Relaxed surfaces of Sn3Th10O26 (P2/c)

Miller indices refer to the conventional cell with roughly a = 35.2 Å, b = 5.6 Å, c = 5.5 Å, beta = 95.8°. A slab's termination, or an adsorbate's site, needn't be the most stable one. Unless it was free, the lattice is the bulk crystal's, which may come from another functional.

A (100) slab (52 O, 6 Sn and 20 Th atoms), relaxed in r2SCAN with the first 58 atoms held:
78
Lattice="5.5545 0 0 0 5.6257 0 0 0 50.5183" pbc="T T F"
O 5.354 0.352 12.401
O 2.577 5.273 12.401
O 1.937 2.302 12.605
O 4.714 3.324 12.605
Th 3.785 1.481 13.835
Th 1.007 4.145 13.835
O 2.414 0.043 15.211
O 5.216 2.76 15.247
O 2.439 2.866 15.247
O 5.192 5.583 15.211
Th 1.037 1.388 16.63
Th 3.814 4.238 16.63
O 5.208 0.01 18.03
O 2.421 2.803 18.035
O 5.198 2.823 18.035
O 2.431 5.616 18.03
Th 3.814 1.412 19.435
Th 1.037 4.213 19.435
O 2.425 0.002 20.836
O 2.426 2.814 20.838
O 5.203 2.811 20.838
O 5.203 5.624 20.836
Th 1.037 1.405 22.239
Th 3.814 4.221 22.239
O 2.426 0 23.641
O 5.203 0 23.641
O 2.425 2.813 23.642
O 5.203 2.813 23.642
Th 3.814 1.407 25.044
Th 1.037 4.219 25.044
O 2.425 0 26.446
O 5.202 0 26.446
O 2.425 2.813 26.446
O 5.202 2.813 26.446
Th 1.036 1.407 27.848
Th 3.813 4.219 27.848
O 2.424 0 29.251
O 5.202 0 29.251
O 2.425 2.813 29.25
O 5.202 2.813 29.25
Th 3.813 1.405 30.653
Th 1.036 4.221 30.653
O 2.425 0.002 32.056
O 2.424 2.814 32.054
O 5.201 2.811 32.054
O 5.202 5.624 32.056
Th 1.036 1.412 33.457
Th 3.813 4.213 33.457
O 5.196 0.01 34.862
O 2.429 2.803 34.857
O 5.206 2.823 34.857
O 2.419 5.616 34.862
Th 3.813 1.388 36.262
Th 1.036 4.238 36.262
O 5.189 2.76 37.645
O 2.411 2.866 37.645
O 2.436 0.043 37.681
O 5.213 5.583 37.681
O 2.386 2.285 7.802
O 5.163 3.341 7.802
Sn 4.031 2.14 8.894
Sn 1.253 3.486 8.894
O 0.308 2.064 10.004
O 3.085 3.561 10.004
O 3.278 0.709 10.144
O 0.501 4.916 10.144
Sn 1.421 0.915 11.213
Sn 4.198 4.71 11.213
Th 1.043 1.482 39.06
Th 3.82 4.143 39.06
O 4.91 0.404 40.339
O 2.133 5.222 40.339
O 2.821 2.301 40.432
O 0.044 3.325 40.432
Sn 3.246 0.764 41.666
Sn 0.469 4.862 41.666
O 1.562 0.515 42.721
O 4.34 5.111 42.721

A (010) slab (104 O, 12 Sn and 40 Th atoms), relaxed in r2SCAN with the first 52 atoms held:
156
Lattice="5.5545 0 0 -2.0727 35.1557 0 0 0 26.872" pbc="T T F"
Sn 1.363 2.341 11.574
Sn -0.659 32.815 11.574
Th 1.74 7.762 12.011
Th 4.517 10.567 12.035
Th 1.74 13.371 12.028
Th 4.518 16.176 12.03
Th 1.741 18.98 12.03
Th -1.036 21.785 12.028
Th 1.742 24.589 12.035
Th -1.036 27.394 12.011
Th 4.547 4.967 12.104
Th 1.712 30.189 12.104
Sn 4.166 0 12.549
O 2.357 1.058 12.8
O -1.653 34.097 12.8
O 0.84 3.737 12.925
O -0.136 31.419 12.925
O 3.116 6.379 13.383
O 0.356 9.167 13.426
O 3.133 9.167 13.446
O 0.351 11.97 13.438
O 3.128 11.97 13.434
O 0.352 14.773 13.436
O 3.129 14.773 13.436
O 0.352 17.578 13.436
O 3.129 17.578 13.436
O 0.353 20.382 13.436
O 3.13 20.382 13.436
O 0.353 23.186 13.438
O 3.131 23.186 13.434
O 0.348 25.989 13.426
O 3.126 25.989 13.446
O 3.143 28.776 13.383
O 0.339 6.379 13.489
O 0.366 28.776 13.489
O 3.618 3.737 13.947
O 2.641 31.419 13.947
O 5.134 1.058 14.072
O 1.125 34.097 14.072
Sn 1.389 0 14.323
Th 1.77 4.967 14.768
Th 1.74 10.567 14.837
Th 4.518 13.371 14.844
Th 1.741 16.176 14.842
Th -1.036 18.98 14.842
Th 1.741 21.785 14.844
Th -1.036 24.589 14.837
Th -1.065 30.189 14.768
Th 4.518 7.762 14.861
Th 1.741 27.394 14.861
Sn 4.141 2.341 15.298
Sn 2.118 32.815 15.298
O 0.559 6.516 8.111
O 3.367 9.208 8.121
O 0.652 11.885 8.101
O 0.423 14.958 8.104
O 3.129 17.578 8.105
O 0.281 20.198 8.104
O 0.052 23.27 8.101
O 2.892 25.948 8.121
O 0.146 28.64 8.111
O 5.434 1.157 8.375
O 3.335 3.634 8.365
O 2.924 31.521 8.365
O 0.825 33.998 8.375
Sn 1.389 0 8.901
Th 1.714 4.979 9.157
Th 4.59 7.739 9.201
Th 1.927 10.498 9.209
Th -0.584 13.35 9.167
Th 1.836 16.209 9.226
Th 4.423 18.946 9.226
Th 1.289 21.806 9.167
Th -1.222 24.658 9.209
Th 1.669 27.416 9.201
Th -1.009 30.177 9.157
Sn 4.195 2.313 9.577
Sn 2.064 32.843 9.577
O 2.39 1.294 10.009
O -1.685 33.862 10.009
O 0.213 3.545 10.213
O 0.491 31.611 10.213
O 3.129 6.336 10.379
O 0.418 9.144 10.439
O 3.261 11.926 10.437
O 3.235 14.782 10.439
O 3.024 20.374 10.439
O 2.998 23.23 10.437
O 0.287 26.012 10.439
O 3.13 28.82 10.379
O 0.352 17.578 10.476
O 0.46 11.963 10.746
O 0.443 14.745 10.741
O 0.261 20.411 10.741
O 0.245 23.193 10.746
O 0.36 6.324 10.782
O 3.192 9.111 10.789
O 3.129 17.578 10.793
O 3.067 26.044 10.789
O 0.345 28.832 10.782
O 2.991 3.536 11.026
O 3.268 31.619 11.026
O 5.078 1.314 11.27
O 1.181 33.842 11.27
O 2.3 1.314 15.602
O -1.596 33.842 15.602
O 0.213 3.536 15.846
O 0.491 31.619 15.846
O 3.137 6.324 16.09
O 0.415 9.111 16.083
O 3.237 11.963 16.126
O 3.221 14.745 16.131
O 0.352 17.578 16.079
O 3.038 20.411 16.131
O 3.022 23.193 16.126
O 0.289 26.044 16.083
O 3.122 28.832 16.09
O 3.195 9.144 16.433
O 0.484 11.926 16.435
O 0.458 14.782 16.433
O 3.129 17.578 16.396
O 0.247 20.374 16.433
O 0.221 23.23 16.435
O 3.064 26.012 16.433
O 0.352 6.336 16.493
O 0.353 28.82 16.493
O 2.99 3.545 16.659
O 3.269 31.611 16.659
O 5.167 1.294 16.863
O 1.092 33.862 16.863
Sn 1.418 2.313 17.295
Sn -0.714 32.843 17.295
Th -0.941 16.209 17.646
Th 1.646 18.946 17.646
Th 4.491 4.979 17.714
Th 1.813 7.739 17.671
Th 4.704 10.498 17.663
Th 2.193 13.35 17.705
Th 4.066 21.806 17.705
Th 1.555 24.658 17.663
Th -1.108 27.416 17.671
Th 1.768 30.177 17.714
Sn 4.166 0 17.971
O 2.657 1.157 18.497
O 0.558 3.634 18.507
O 0.146 31.521 18.507
O -1.952 33.998 18.497
O 3.336 6.516 18.76
O 0.589 9.208 18.751
O 3.429 11.885 18.771
O 3.201 14.958 18.768
O 0.352 17.578 18.767
O 3.058 20.198 18.768
O 2.83 23.27 18.771
O 0.115 25.948 18.751
O 2.923 28.64 18.76

A (100) slab (52 O, 6 Sn and 20 Th atoms), relaxed in r2SCAN with the first 58 atoms held:
78
Lattice="5.5545 0 0 0 5.6257 0 0 0 50.5713" pbc="T T F"
O 0.42 2.177 12.401
O 3.197 3.449 12.401
O 3.285 0.665 12.658
O 0.508 4.961 12.658
Sn 1.414 0.951 13.683
Sn 4.191 4.675 13.683
O 5.354 0.352 14.875
O 2.577 5.273 14.875
O 1.937 2.302 15.079
O 4.714 3.324 15.079
Th 3.785 1.481 16.309
Th 1.007 4.145 16.309
O 2.414 0.043 17.685
O 5.216 2.76 17.721
O 2.439 2.866 17.721
O 5.192 5.583 17.685
Th 1.037 1.388 19.104
Th 3.814 4.238 19.104
O 5.208 0.01 20.504
O 2.421 2.803 20.509
O 5.198 2.823 20.509
O 2.431 5.616 20.504
Th 3.814 1.412 21.909
Th 1.037 4.213 21.909
O 2.425 0.002 23.31
O 2.426 2.814 23.312
O 5.203 2.811 23.312
O 5.203 5.624 23.31
Th 1.037 1.405 24.713
Th 3.814 4.221 24.713
O 2.426 0 26.115
O 5.203 0 26.115
O 2.425 2.813 26.116
O 5.203 2.813 26.116
Th 3.814 1.407 27.518
Th 1.037 4.219 27.518
O 2.425 0 28.92
O 5.202 0 28.92
O 2.425 2.813 28.92
O 5.202 2.813 28.92
Th 1.036 1.407 30.322
Th 3.813 4.219 30.322
O 2.424 0 31.725
O 5.202 0 31.725
O 2.425 2.813 31.725
O 5.202 2.813 31.725
Th 3.813 1.405 33.127
Th 1.036 4.221 33.127
O 2.425 0.002 34.53
O 2.424 2.814 34.528
O 5.201 2.811 34.528
O 5.202 5.624 34.53
Th 1.036 1.412 35.931
Th 3.813 4.213 35.931
O 5.196 0.01 37.336
O 2.429 2.803 37.331
O 5.206 2.823 37.331
O 2.419 5.616 37.336
O 3.13 0.503 7.934
O 0.353 5.122 7.934
Sn 1.497 0.676 9.039
Sn 4.274 4.95 9.039
O 5.205 0.74 10.148
O 2.428 4.885 10.148
O 2.33 2.135 10.235
O 5.107 3.49 10.235
Sn 4.153 1.968 11.341
Sn 1.375 3.657 11.341
Th 3.814 1.362 38.738
Th 1.037 4.264 38.738
O 5.203 2.731 40.053
O 2.426 2.895 40.053
O 2.411 0.062 40.213
O 5.188 5.564 40.213
Th 1.2 1.629 41.531
Th 3.977 3.997 41.531
O 3.146 2.103 42.436
O 0.369 3.522 42.436

A (110) slab (104 O, 12 Sn and 40 Th atoms), relaxed in r2SCAN with the first 70 atoms held:
156
Lattice="5.5545 0 0 -2.0727 35.6029 0 0 0 28.6417" pbc="T T F"
O 5.047 1.404 11.992
O 0.352 15.032 11.986
O 3.129 15.032 11.987
Sn 1.363 2.461 12.113
Th 4.547 5.139 12.221
Th 1.741 22.178 12.269
O 0.351 12.264 12.431
O 3.128 12.264 12.428
O 3.281 32.171 12.449
O 1.212 34.409 12.408
O 3.119 29.333 12.503
O 0.342 29.347 12.588
Th -1.036 19.408 12.71
O 0.356 9.494 12.863
O 3.133 9.498 12.882
Sn -0.659 33.442 12.852
O 0.358 26.555 12.981
O 3.135 26.558 13.001
O 0.84 4.053 13.226
Th 1.741 16.639 13.153
O 3.116 6.735 13.261
Sn 4.166 0.304 13.445
O 0.339 6.752 13.365
O 0.353 23.786 13.436
O 3.13 23.785 13.433
O 2.357 1.389 13.525
Th 4.518 13.87 13.598
Th 1.712 30.932 13.791
O 0.353 21.015 13.877
O 3.13 21.015 13.878
O -1.653 34.902 13.86
Th 1.74 11.1 14.034
Th -1.036 28.158 14.14
O 3.618 4.215 14.235
O 0.352 18.246 14.321
O 3.129 18.246 14.321
O -0.136 32.277 14.407
Th 4.518 8.334 14.501
Th 1.742 25.392 14.607
O 5.134 1.59 14.782
O 0.352 15.476 14.764
O 3.129 15.477 14.764
Th 1.77 5.56 14.851
Th -1.036 22.622 15.043
O 1.125 35.103 15.116
Sn 1.389 0.585 15.197
O 0.352 12.706 15.209
O 3.129 12.706 15.206
O 3.143 29.74 15.277
O 0.366 29.757 15.381
O 2.641 32.438 15.416
Th 1.741 19.853 15.488
O 0.346 9.934 15.641
O 3.124 9.937 15.66
Sn 4.141 3.05 15.79
O 0.348 26.994 15.76
O 3.126 26.997 15.779
Th 4.518 17.084 15.932
O 3.14 7.145 16.054
O 0.363 7.159 16.138
O 2.269 2.083 16.234
O 0.2 4.321 16.192
O 0.353 24.228 16.214
O 3.131 24.228 16.211
Th 1.74 14.314 16.373
Th -1.065 31.353 16.421
Sn 2.118 34.03 16.529
O -1.565 35.088 16.65
O 0.353 21.459 16.655
O 3.13 21.46 16.656
O 0.715 6.118 8.063
O -0.085 23.154 8.2
O 2.805 20.346 8.611
O 3.374 3.202 8.726
O 5.453 0.786 9.133
Th 4.859 7.469 9.127
O 0.066 17.61 9.073
Th 1.346 24.489 9.232
Th 1.814 4.673 9.338
O 2.895 14.885 9.454
Th -1.213 21.69 9.468
O 0.856 34.139 9.498
Sn -0.669 35.33 9.843
O 0.225 12.182 9.88
Th 1.647 18.944 9.914
O 2.957 31.71 9.851
O 0.229 28.956 10.003
Sn 4.222 2.099 10.146
O 0.536 8.998 10.104
O 3.46 8.962 10.178
O 0.137 25.993 10.23
O 3.28 6.193 10.279
Th 4.469 16.181 10.344
O 2.757 25.984 10.308
O 2.953 23.246 10.444
O 0.23 3.436 10.569
O 2.393 1.196 10.729
O 0.452 6.277 10.687
Th 1.755 13.485 10.827
O 0.233 23.309 10.806
O 0.293 20.524 10.895
Th -1.054 30.455 10.926
Sn 2.071 33.161 10.868
Th 4.735 10.665 11.2
O -1.676 34.258 11.154
O 3.126 17.756 11.337
O 3.094 20.558 11.252
Th 1.51 27.684 11.313
O 2.985 3.576 11.367
Th 1.879 7.975 11.674
O 0.369 17.821 11.698
O 0.486 32.053 11.691
Th -1.184 25.005 11.802
Th 4.666 11.487 16.84
O 3.113 18.67 16.944
O 2.996 4.439 16.95
Th 1.603 28.517 16.968
Th 1.972 8.808 17.329
O 0.356 18.736 17.304
O 0.496 32.916 17.274
O 0.387 15.934 17.39
Th -1.253 25.827 17.442
O 5.158 2.234 17.488
Th 4.536 6.037 17.716
O 3.188 15.968 17.747
Sn 1.411 3.331 17.773
O 3.249 13.183 17.836
Th 1.727 23.007 17.814
O 1.089 35.295 17.913
O 3.03 30.214 17.955
O 3.252 33.056 18.072
O 0.529 13.246 18.198
O 0.724 10.508 18.334
Th -0.988 20.311 18.298
O 3.344 10.499 18.411
O 0.202 30.299 18.363
O 0.021 27.53 18.464
O 2.946 27.494 18.538
Sn -0.74 34.393 18.496
O 3.252 7.536 18.638
Th 1.835 17.548 18.727
Sn 4.151 1.162 18.798
O 0.524 4.782 18.79
O 3.257 24.309 18.761
O 2.626 2.353 19.144
Th -0.86 14.802 19.174
O 0.587 21.607 19.188
Th 1.668 31.819 19.303
Th 2.136 12.003 19.409
O 0.101 0.103 19.508
Th -1.378 29.023 19.515
O 3.416 18.881 19.569
O 0.107 33.29 19.916
O 0.676 16.145 20.031
O 3.567 13.338 20.441
O 2.766 30.374 20.578

A (210) slab (104 O, 12 Sn and 40 Th atoms), relaxed in r2SCAN with the first 86 atoms held:
156
Lattice="5.5545 0 0 -2.0727 36.9122 0 0 0 29.7529" pbc="T T F"
O 0.346 8.723 12.074
O 3.124 8.729 12.093
Th 1.74 13.163 12.139
O 0.352 17.599 12.198
O 3.129 17.599 12.197
Th 1.741 22.034 12.256
O 0.358 26.469 12.302
O 3.135 26.475 12.32
Th 1.712 30.918 12.443
O 5.134 0.344 12.481
O -0.136 32.34 12.85
O 3.14 6.028 12.903
O 0.363 6.054 12.984
Th 4.517 10.494 13.001
Sn -0.684 36.325 13.042
O 0.352 14.928 13.052
O 3.129 14.928 13.053
Th -1.036 19.363 13.109
O 1.125 35.241 13.126
O 0.353 23.8 13.168
O 3.13 23.799 13.165
Th -1.036 28.228 13.206
Sn 4.141 1.939 13.257
O 0.2 3.257 13.464
O 2.269 1.05 13.842
Th 1.74 7.815 13.832
O 2.641 32.652 13.823
O 0.351 12.258 13.908
O 3.128 12.257 13.905
Th 1.741 16.692 13.964
O 0.353 21.127 14.021
O 3.13 21.127 14.022
O 2.978 3.472 14.135
Th 1.742 25.564 14.084
O 3.143 29.963 14.092
O 0.366 29.995 14.192
O -1.565 35.457 14.644
Sn 2.118 34.393 14.684
Th 4.547 5.182 14.773
O 0.356 9.585 14.752
O 3.133 9.591 14.771
Th 4.518 14.021 14.821
O 0.352 18.456 14.877
O 3.129 18.456 14.876
Th -1.036 22.891 14.932
O 0.348 27.321 14.982
O 3.126 27.327 15.001
Th -1.065 31.73 14.98
O 5.047 1.456 15.109
Sn 1.363 2.519 15.069
O 3.116 6.917 15.561
O 0.504 33.441 15.618
O 0.339 6.949 15.661
Th 1.74 11.348 15.669
O 0.352 15.785 15.731
O 3.129 15.785 15.732
Th 1.741 20.22 15.789
O 0.353 24.655 15.848
O 3.131 24.654 15.845
O 0.84 4.261 15.93
Th 1.741 29.097 15.92
O 1.212 35.862 15.911
O 3.281 33.655 16.289
Th 4.518 8.684 16.547
Sn -0.659 34.973 16.496
O 2.357 1.671 16.627
O 0.352 13.113 16.588
O 3.129 13.112 16.585
Th 4.518 17.549 16.644
Sn 4.166 0.587 16.711
O 0.353 21.984 16.7
O 3.13 21.985 16.701
Th -1.036 26.418 16.752
O 3.119 30.859 16.769
O 3.618 4.572 16.903
O 0.342 30.885 16.85
Th 1.77 5.994 17.31
O -1.653 36.568 17.272
O 0.346 10.437 17.432
O 3.124 10.443 17.451
Th 1.74 14.878 17.497
O 0.352 19.314 17.556
O 3.129 19.313 17.555
Th 1.741 23.749 17.614
O 0.358 28.184 17.66
O 3.135 28.19 17.678
O -0.118 22.383 8.091
O 2.981 31.048 8.452
O 2.711 19.709 8.92
Th 1.341 23.821 8.9
O 0.298 28.375 9.005
O -1.582 33.786 9.357
Sn 2.369 32.614 9.469
Th 4.324 21.095 9.563
O -0.08 17.127 9.73
O 0.153 25.467 9.665
O 2.777 25.479 9.744
Th -0.959 29.976 9.674
O 0.608 31.712 10.194
O 2.957 22.806 10.293
Th 1.615 18.451 10.406
O 1.271 34.143 10.44
O 0.643 5.64 10.497
Th 1.562 27.286 10.492
O 2.735 14.527 10.595
O 0.233 22.914 10.642
O 0.307 20.18 11.141
O 3.392 31.844 11.086
Sn -0.62 33.305 11.08
O 3.125 29.033 11.19
Th 4.435 15.849 11.267
O 0.365 36.822 11.283
Th 4.7 7.086 11.357
Th -1.175 24.737 11.365
Sn 2.026 35.767 11.434
O 0.019 11.897 11.453
O 3.111 20.288 11.485
O 3.446 2.999 11.648
O 0.325 29.212 11.581
O -1.71 34.871 11.915
Th 1.738 4.339 11.961
O 5.191 2.041 17.838
Th 1.743 32.573 17.791
O 0.036 33.913 18.104
O 3.157 7.7 18.172
Sn 1.456 1.146 18.318
O 0.37 16.624 18.268
O 3.463 25.015 18.3
Th 4.657 12.175 18.388
Th -1.218 29.826 18.396
O 3.116 0.09 18.47
Th -0.954 21.063 18.485
O 0.357 7.88 18.563
O 3.175 16.733 18.612
Sn 4.101 3.607 18.673
O 0.09 5.068 18.667
O 3.249 13.999 19.111
O 0.747 22.385 19.158
O 2.211 2.769 19.313
Th 1.92 9.626 19.261
Th 1.866 18.462 19.347
O 2.839 31.272 19.256
O 0.525 14.106 19.46
O 2.873 5.2 19.559
O 0.705 11.434 20.009
O 3.562 19.786 20.023
Th 4.441 6.936 20.079
O 3.328 11.445 20.088
Th -0.842 15.818 20.19
Sn 1.113 4.298 20.284
O 5.064 3.126 20.396
O 3.184 8.537 20.748
O 0.771 17.203 20.833
Th 2.14 13.091 20.853
O 0.5 5.864 21.301
O 3.6 14.529 21.662
